Relaxed crystal structures

Cu2InAlTe4 (I-42m), relaxed in r2SCAN+rVV10:
{"group": "I-42m", "cell": {"a": 6.102, "c": 12.208}, "sites": [["Cu", "4d", 0, 0.5, 0.25], ["In", "2a", 0, 0, 0], ["Al", "2b", 0, 0, 0.5], ["Te", "8i", 0.2629, 0.2629, 0.1363]]}
